Relaxed structures from a DFT study of interstitial Al at the 90° Shockley partial in Si (Fd-3m)

They can include metastable forms and reference structures, such as a clean host or a free molecule. Learned potentials proposed many of the starting structures, and made any amorphous part.

The defect in the dipole's cell (AlSi576, charge -1), relaxed in r2SCAN:
577
Lattice="18.8602 -18.9094 0.0129 21.0645 18.9094 -0.0214 0 0 15.3992" pbc="T T T"
Si 19.642 -16.151 0.019
Si 21.829 -15.348 0.02
Si 21.738 -12.992 0.014
Si 17.284 -12.212 0.013
Si 23.922 -12.161 0.014
Si 10.546 -9.876 0.006
Si 17.255 -9.847 0.011
Si 23.898 -9.82 0.011
Si 19.481 -9.061 0.012
Si 19.511 -6.701 0.015
Si 26.125 -6.698 0.005
Si 8.26 -5.884 0.006
Si 15.066 -5.902 0.005
Si 21.736 -5.911 0.014
Si 28.339 -5.936 0.029
Si 34.839 -3.661 -0.001
Si 21.837 -3.555 0.018
Si 28.389 -3.594 0.048
Si 15.164 -3.535 0.007
Si 3.684 -2.757 0.019
Si 17.436 -2.763 0.009
Si 24.064 -2.759 0.014
Si 17.727 -0.413 0.018
Si 24.303 -0.406 0.016
Si 1.104 0.398 0.04
Si 19.961 0.393 0.006
Si 20.255 2.742 0.011
Si 26.966 2.708 -0.009
Si 33.989 2.673 -0.01
Si 7.339 2.792 0.002
Si 13.742 2.893 0.02
Si 29.287 3.417 0.017
Si 22.504 3.54 0.009
Si 36.202 3.532 -0.007
Si 15.952 3.601 0.011
Si 29.356 5.817 -0.003
Si 16.017 5.936 0.012
Si 22.62 5.899 0.004
Si 18.228 6.705 0.005
Si 24.865 6.676 0.002
Si 24.894 9.043 0
Si 11.644 9.067 -0.009
Si 18.251 9.051 0.006
Si 13.854 9.819 0.025
Si 20.459 9.845 -0.001
Si 27.127 9.833 0.005
Si 20.426 12.2 -0.004
Si 27.103 12.207 -0.003
Si 16.035 12.919 -0.004
Si 22.635 12.992 -0.006
Si 22.542 15.351 -0.007
Si 18.127 16.122 -0.006
Si 30.605 -2.875 0.128
Si 3.363 -0.397 0.086
Si 7.631 0.429 0.071
Si 13.836 12.15 0.055
Si 13.344 0.611 0.266
Si 31.145 -0.644 0.65
Si 11.132 0.618 1.257
Si 33.347 -0.624 1.663
Si 11.719 -3.428 1.806
Si 10.576 2.869 1.762
Si 16.314 -16.153 1.933
Si 18.517 -15.349 1.94
Si 18.419 -12.993 1.936
Si 25.024 -12.958 1.925
Si 13.891 -12.264 1.931
Si 20.626 -12.201 1.937
Si 13.888 -9.871 1.924
Si 20.594 -9.846 1.934
Si 27.186 -9.818 1.91
Si 16.127 -9.07 1.938
Si 29.405 -9.096 1.93
Si 9.43 -9.048 1.933
Si 22.802 -9.045 1.937
Si 29.401 -6.778 1.938
Si 16.161 -6.694 1.942
Si 22.83 -6.695 1.937
Si 9.435 -6.642 1.925
Si 18.407 -5.915 1.941
Si 25.045 -5.912 1.931
Si 11.686 -5.828 1.866
Si 18.508 -3.552 1.947
Si 25.13 -3.56 1.935
Si 4.837 -3.533 1.947
Si 33.757 -2.912 1.925
Si 20.756 -2.76 1.942
Si 14.054 -2.705 1.911
Si 27.563 -0.428 1.911
Si 23.226 0.399 1.929
Si 37.727 0.399 1.923
Si 16.965 2.748 1.94
Si 23.595 2.743 1.936
Si 4.077 2.761 1.935
Si 32.721 3.371 1.911
Si 19.191 3.541 1.939
Si 25.885 3.507 1.939
Si 6.227 3.609 1.907
Si 12.71 3.731 1.924
Si 32.716 5.788 1.907
Si 19.299 5.896 1.932
Si 25.978 5.878 1.929
Si 12.734 6.038 1.932
Si 28.246 6.625 1.94
Si 14.951 6.734 1.937
Si 21.524 6.693 1.93
Si 8.342 6.77 1.865
Si 28.264 9.025 1.926
Si 14.956 9.061 1.946
Si 21.558 9.053 1.927
Si 17.158 9.836 1.934
Si 23.782 9.843 1.924
Si 17.126 12.176 1.934
Si 23.758 12.209 1.922
Si 19.316 12.981 1.925
Si 25.981 13.011 1.922
Si 19.224 15.331 1.92
Si 21.406 16.141 1.918
Si 21.096 18.5 1.931
Si 31.597 -6.017 2.014
Si 27.346 -2.786 1.964
Si 7.06 -2.705 1.955
Si 14.524 -0.376 2.013
Si 20.984 -0.405 1.951
Si 4.489 0.416 2.005
Si 16.741 0.395 1.968
Si 30.366 2.637 1.995
Si 31.578 -3.693 2.07
Si 6.799 -0.338 2.109
Si 29.779 0.33 2.27
Si 11.231 -0.343 3.463
Si 34.261 0.327 3.674
Si 9.467 3.686 3.698
Si 26.088 -9.068 3.843
Si 12.773 -9.038 3.842
Si 12.79 -6.638 3.823
Si 10.659 -2.65 3.753
Si 24.277 -0.406 3.847
Si 36.574 -0.421 3.786
Si 26.501 0.367 3.819
Si 33.978 2.693 3.815
Si 13.682 2.782 3.831
Si 36.203 3.524 3.829
Si 9.45 6.01 3.767
Si 31.606 6.625 3.842
Si 24.909 9.063 3.847
Si 27.15 9.86 3.844
Si 20.419 12.189 3.849
Si 27.147 12.252 3.84
Si 22.624 12.984 3.845
Si 22.526 15.34 3.841
Si 18.112 16.141 3.837
Si 19.643 -16.148 3.866
Si 21.829 -15.343 3.869
Si 15.06 -13.018 3.852
Si 21.733 -12.993 3.862
Si 17.284 -12.22 3.859
Si 23.925 -12.194 3.859
Si 10.545 -9.878 3.855
Si 17.259 -9.854 3.858
Si 23.889 -9.851 3.858
Si 19.484 -9.065 3.859
Si 19.518 -6.705 3.86
Si 26.091 -6.74 3.856
Si 28.306 -6.037 3.858
Si 15.051 -5.876 3.865
Si 21.742 -5.909 3.861
Si 8.324 -5.806 3.859
Si 28.327 -3.729 3.868
Si 21.843 -3.554 3.861
Si 34.819 -3.617 3.881
Si 15.122 -3.499 3.874
Si 8.312 -3.391 3.852
Si 3.659 -2.762 3.862
Si 24.069 -2.761 3.859
Si 17.414 -2.749 3.875
Si 3.34 -0.403 3.872
Si 17.697 -0.398 3.94
Si 1.108 0.404 3.852
Si 13.425 0.424 3.904
Si 19.958 0.394 3.905
Si 20.261 2.744 3.867
Si 26.974 2.697 3.884
Si 7.295 2.894 3.858
Si 15.901 3.546 3.86
Si 22.51 3.543 3.862
Si 29.351 5.819 3.895
Si 15.995 5.896 3.858
Si 22.625 5.905 3.855
Si 18.21 6.681 3.857
Si 24.871 6.689 3.851
Si 11.643 6.774 3.855
Si 18.241 9.03 3.854
Si 11.639 9.093 3.862
Si 13.858 9.814 3.877
Si 20.448 9.834 3.853
Si 13.842 12.137 3.905
Si 16.023 12.951 3.862
Si 30.466 -2.872 4.005
Si 29.314 3.419 3.953
Si 7.71 0.605 4.123
Si 29.892 -0.62 4.486
Si 9.91 0.609 5.126
Si 27.698 -0.61 5.558
Si 10.445 2.854 5.63
Si 11.708 -3.438 5.739
Si 33.422 -0.43 5.71
Si 37.691 0.389 5.714
Si 8.356 6.751 5.717
Si 21.103 18.509 5.746
Si 16.294 -16.161 5.783
Si 18.503 -15.361 5.79
Si 18.411 -13.001 5.787
Si 25.022 -12.943 5.798
Si 13.937 -12.213 5.778
Si 20.62 -12.21 5.788
Si 20.586 -9.854 5.788
Si 13.913 -9.836 5.767
Si 27.193 -9.826 5.764
Si 9.43 -9.05 5.782
Si 16.148 -9.053 5.781
Si 22.794 -9.061 5.783
Si 29.399 -9.062 5.797
Si 16.179 -6.685 5.78
Si 22.816 -6.714 5.788
Si 29.396 -6.739 5.806
Si 9.434 -6.649 5.781
Si 31.602 -5.999 5.835
Si 18.424 -5.91 5.785
Si 25.027 -5.941 5.783
Si 11.68 -5.835 5.761
Si 18.53 -3.551 5.786
Si 25.088 -3.605 5.789
Si 4.822 -3.547 5.774
Si 27.3 -2.895 5.778
Si 20.78 -2.756 5.79
Si 33.703 -2.794 5.781
Si 7.031 -2.708 5.768
Si 14.013 -2.699 5.822
Si 21.057 -0.406 5.806
Si 4.328 0.41 5.819
Si 23.3 0.399 5.799
Si 16.948 2.745 5.791
Si 23.598 2.75 5.79
Si 4.078 2.773 5.782
Si 19.183 3.535 5.787
Si 25.873 3.524 5.793
Si 32.855 3.499 5.776
Si 6.234 3.632 5.801
Si 12.657 3.586 5.758
Si 12.702 5.931 5.766
Si 19.295 5.893 5.782
Si 25.972 5.892 5.782
Si 32.781 5.874 5.766
Si 14.919 6.684 5.781
Si 21.521 6.688 5.78
Si 28.227 6.669 5.791
Si 14.943 9.019 5.789
Si 21.557 9.048 5.775
Si 28.256 9.054 5.775
Si 17.147 9.813 5.777
Si 23.781 9.836 5.773
Si 17.124 12.157 5.773
Si 23.753 12.2 5.767
Si 19.31 12.985 5.77
Si 25.972 13.001 5.76
Si 19.22 15.343 5.765
Si 21.408 16.146 5.765
Si 31.573 -3.673 5.885
Si 6.534 -0.373 5.88
Si 16.568 0.404 5.858
Si 30.626 2.681 5.864
Si 14.25 -0.336 5.953
Si 31.222 0.369 6.113
Si 9.815 -0.372 7.31
Si 10.409 -2.68 7.596
Si 26.788 0.33 7.597
Si 34.486 0.347 7.63
Si 9.462 3.678 7.589
Si 9.44 6.001 7.644
Si 19.639 -16.151 7.716
Si 21.827 -15.348 7.718
Si 15.069 -13.002 7.71
Si 21.738 -12.991 7.714
Si 17.291 -12.207 7.714
Si 23.922 -12.16 7.714
Si 10.55 -9.865 7.71
Si 17.261 -9.841 7.712
Si 23.898 -9.819 7.712
Si 12.785 -9.054 7.694
Si 19.487 -9.055 7.713
Si 26.105 -9.035 7.69
Si 12.814 -6.669 7.673
Si 19.52 -6.694 7.716
Si 26.127 -6.695 7.708
Si 8.261 -5.881 7.704
Si 15.069 -5.899 7.706
Si 21.749 -5.903 7.716
Si 28.34 -5.928 7.73
Si 28.385 -3.583 7.738
Si 34.812 -3.624 7.686
Si 8.187 -3.509 7.696
Si 15.166 -3.533 7.707
Si 21.855 -3.544 7.719
Si 3.685 -2.756 7.715
Si 17.439 -2.761 7.711
Si 24.09 -2.752 7.717
Si 17.728 -0.411 7.718
Si 24.457 -0.409 7.667
Si 36.711 -0.413 7.672
Si 1.099 0.398 7.721
Si 19.964 0.393 7.704
Si 20.259 2.742 7.713
Si 27.026 2.695 7.681
Si 34.009 2.692 7.706
Si 7.338 2.792 7.702
Si 13.74 2.894 7.72
Si 22.51 3.54 7.716
Si 29.333 3.451 7.726
Si 36.218 3.54 7.7
Si 15.949 3.602 7.712
Si 29.359 5.843 7.701
Si 16.015 5.936 7.711
Si 22.619 5.899 7.707
Si 31.612 6.643 7.691
Si 11.643 6.746 7.687
Si 18.227 6.705 7.706
Si 24.864 6.677 7.709
Si 24.894 9.046 7.7
Si 11.64 9.07 7.697
Si 18.251 9.05 7.703
Si 13.858 9.802 7.711
Si 20.458 9.848 7.699
Si 27.123 9.848 7.694
Si 13.843 12.126 7.727
Si 20.426 12.203 7.694
Si 27.101 12.217 7.688
Si 16.025 12.945 7.687
Si 22.634 12.995 7.692
Si 22.543 15.353 7.689
Si 18.111 16.134 7.687
Si 3.36 -0.396 7.775
Si 7.632 0.429 7.77
Si 30.598 -2.85 7.851
Si 13.339 0.612 7.968
Si 31.116 -0.577 8.302
Si 11.129 0.618 8.96
Si 33.294 -0.598 9.437
Si 11.72 -3.425 9.505
Si 10.574 2.87 9.463
Si 16.32 -16.151 9.639
Si 18.521 -15.347 9.643
Si 18.422 -12.991 9.637
Si 25.023 -12.958 9.625
Si 13.904 -12.249 9.634
Si 20.629 -12.199 9.637
Si 13.898 -9.858 9.627
Si 20.597 -9.844 9.636
Si 27.184 -9.817 9.612
Si 16.134 -9.062 9.639
Si 29.397 -9.086 9.635
Si 9.431 -9.037 9.635
Si 22.805 -9.042 9.639
Si 29.395 -6.764 9.647
Si 16.168 -6.687 9.642
Si 22.837 -6.693 9.641
Si 9.437 -6.635 9.624
Si 18.413 -5.91 9.641
Si 25.052 -5.906 9.636
Si 11.688 -5.823 9.567
Si 25.142 -3.557 9.645
Si 4.836 -3.533 9.645
Si 18.517 -3.547 9.646
Si 33.743 -2.895 9.628
Si 20.767 -2.757 9.64
Si 14.055 -2.703 9.611
Si 21.03 -0.404 9.62
Si 23.296 0.388 9.574
Si 37.742 0.404 9.598
Si 23.622 2.735 9.628
Si 4.075 2.761 9.633
Si 16.965 2.751 9.64
Si 32.742 3.404 9.622
Si 19.191 3.542 9.638
Si 25.918 3.486 9.634
Si 6.225 3.609 9.606
Si 12.708 3.731 9.624
Si 32.734 5.813 9.615
Si 19.299 5.897 9.631
Si 25.994 5.87 9.62
Si 12.733 6.038 9.633
Si 14.95 6.735 9.636
Si 21.523 6.694 9.63
Si 28.24 6.678 9.62
Si 8.34 6.77 9.566
Si 14.957 9.061 9.643
Si 21.558 9.054 9.626
Si 28.256 9.058 9.613
Si 17.158 9.839 9.626
Si 23.782 9.846 9.623
Si 17.126 12.18 9.618
Si 23.758 12.211 9.62
Si 19.315 12.986 9.619
Si 25.98 13.011 9.62
Si 19.221 15.337 9.611
Si 21.405 16.142 9.611
Si 21.104 18.503 9.614
Si 31.611 -6.074 9.681
Si 31.603 -3.774 9.731
Si 27.357 -2.776 9.665
Si 7.06 -2.705 9.654
Si 14.523 -0.375 9.711
Si 27.623 -0.434 9.66
Si 4.484 0.415 9.699
Si 16.739 0.398 9.665
Si 30.398 2.714 9.71
Si 6.796 -0.338 9.806
Si 29.828 0.405 10.009
Si 11.231 -0.342 11.165
Si 34.361 0.328 11.363
Si 9.466 3.686 11.398
Si 12.781 -9.022 11.542
Si 26.101 -9.044 11.545
Si 12.797 -6.627 11.522
Si 10.659 -2.649 11.454
Si 24.253 -0.418 11.532
Si 36.65 -0.403 11.493
Si 1.11 0.405 11.545
Si 26.459 0.357 11.537
Si 33.975 2.683 11.524
Si 13.682 2.782 11.53
Si 22.52 3.537 11.55
Si 36.199 3.518 11.537
Si 22.632 5.901 11.549
Si 9.449 6.011 11.467
Si 24.878 6.684 11.541
Si 31.622 6.664 11.537
Si 18.241 9.033 11.549
Si 24.911 9.06 11.542
Si 27.149 9.865 11.545
Si 20.418 12.191 11.545
Si 27.146 12.255 11.541
Si 22.624 12.984 11.543
Si 22.524 15.341 11.538
Si 18.125 16.148 11.534
Si 19.647 -16.146 11.568
Si 21.833 -15.339 11.57
Si 15.062 -13.023 11.555
Si 21.738 -12.988 11.563
Si 17.284 -12.221 11.56
Si 23.93 -12.184 11.559
Si 10.557 -9.856 11.556
Si 17.259 -9.856 11.559
Si 23.9 -9.838 11.559
Si 19.483 -9.067 11.56
Si 19.516 -6.709 11.56
Si 26.119 -6.709 11.561
Si 28.333 -5.96 11.57
Si 15.056 -5.868 11.565
Si 21.738 -5.913 11.562
Si 8.324 -5.804 11.56
Si 21.843 -3.561 11.562
Si 28.379 -3.627 11.583
Si 34.84 -3.63 11.558
Si 15.127 -3.493 11.572
Si 8.311 -3.389 11.552
Si 30.581 -2.893 11.649
Si 3.659 -2.765 11.561
Si 24.064 -2.769 11.564
Si 17.418 -2.746 11.571
Si 31.297 -0.675 11.63
Si 3.34 -0.404 11.569
Si 17.712 -0.397 11.626
Si 13.426 0.424 11.603
Si 19.978 0.393 11.577
Si 20.269 2.743 11.559
Si 27.003 2.683 11.593
Si 7.293 2.894 11.558
Si 15.9 3.55 11.56
Si 29.295 3.534 11.631
Si 15.994 5.901 11.56
Si 29.366 5.916 11.552
Si 18.21 6.683 11.554
Si 11.642 6.776 11.554
Si 11.639 9.096 11.561
Si 13.861 9.811 11.577
Si 20.448 9.835 11.55
Si 13.85 12.132 11.6
Si 16.032 12.942 11.551
Si 7.705 0.604 11.823
Al 29.293 0.559 12.561
Si 9.907 0.609 12.826
Si 10.444 2.853 13.33
Si 11.71 -3.436 13.439
Si 33.553 -0.495 13.381
Si 37.74 0.394 13.427
Si 8.356 6.753 13.416
Si 16.3 -16.162 13.486
Si 18.506 -15.36 13.492
Si 18.412 -13.002 13.488
Si 25.023 -12.941 13.497
Si 13.924 -12.224 13.475
Si 20.62 -12.21 13.489
Si 20.585 -9.856 13.487
Si 13.908 -9.844 13.465
Si 27.196 -9.822 13.463
Si 16.142 -9.058 13.48
Si 22.792 -9.062 13.483
Si 29.4 -9.055 13.493
Si 9.429 -9.047 13.482
Si 16.176 -6.689 13.478
Si 22.813 -6.718 13.487
Si 29.403 -6.73 13.504
Si 9.435 -6.647 13.482
Si 31.614 -6.009 13.54
Si 18.418 -5.914 13.483
Si 25.021 -5.939 13.483
Si 11.681 -5.833 13.461
Si 4.821 -3.55 13.478
Si 18.525 -3.556 13.484
Si 25.093 -3.607 13.493
Si 27.303 -2.882 13.506
Si 20.771 -2.76 13.486
Si 33.765 -2.849 13.482
Si 7.029 -2.709 13.469
Si 14.016 -2.697 13.52
Si 27.423 -0.578 13.472
Si 21.038 -0.409 13.495
Si 4.322 0.409 13.521
Si 16.58 0.404 13.55
Si 23.264 0.399 13.482
Si 16.952 2.745 13.487
Si 23.593 2.745 13.483
Si 30.52 2.676 13.512
Si 4.079 2.773 13.483
Si 19.187 3.534 13.48
Si 25.866 3.528 13.477
Si 32.801 3.459 13.464
Si 6.235 3.632 13.501
Si 12.657 3.584 13.457
Si 12.703 5.93 13.464
Si 19.297 5.893 13.478
Si 25.981 5.893 13.472
Si 32.767 5.856 13.455
Si 14.918 6.69 13.486
Si 21.525 6.685 13.474
Si 28.235 6.675 13.483
Si 14.941 9.029 13.498
Si 21.557 9.045 13.473
Si 28.256 9.055 13.478
Si 17.149 9.81 13.476
Si 23.782 9.833 13.469
Si 17.128 12.151 13.469
Si 23.753 12.198 13.465
Si 19.312 12.982 13.47
Si 25.973 12.995 13.465
Si 19.226 15.339 13.461
Si 21.412 16.145 13.466
Si 21.133 18.51 13.456
Si 31.618 -3.689 13.574
Si 6.529 -0.374 13.582
Si 14.259 -0.336 13.649
Si 31.413 0.359 13.883
Si 9.814 -0.373 15.01
Si 10.409 -2.681 15.296
Si 34.549 0.347 15.318
Si 9.463 3.678 15.289
Si 9.441 6.001 15.343
Si 15.061 -13.01 15.406
Si 12.78 -9.06 15.391
Si 26.104 -9.037 15.388
Si 12.812 -6.674 15.371
Si 8.187 -3.51 15.396
Si 36.756 -0.423 15.375
Si 26.537 0.378 15.385
Si 31.604 6.629 15.383
Si 11.645 6.744 15.383
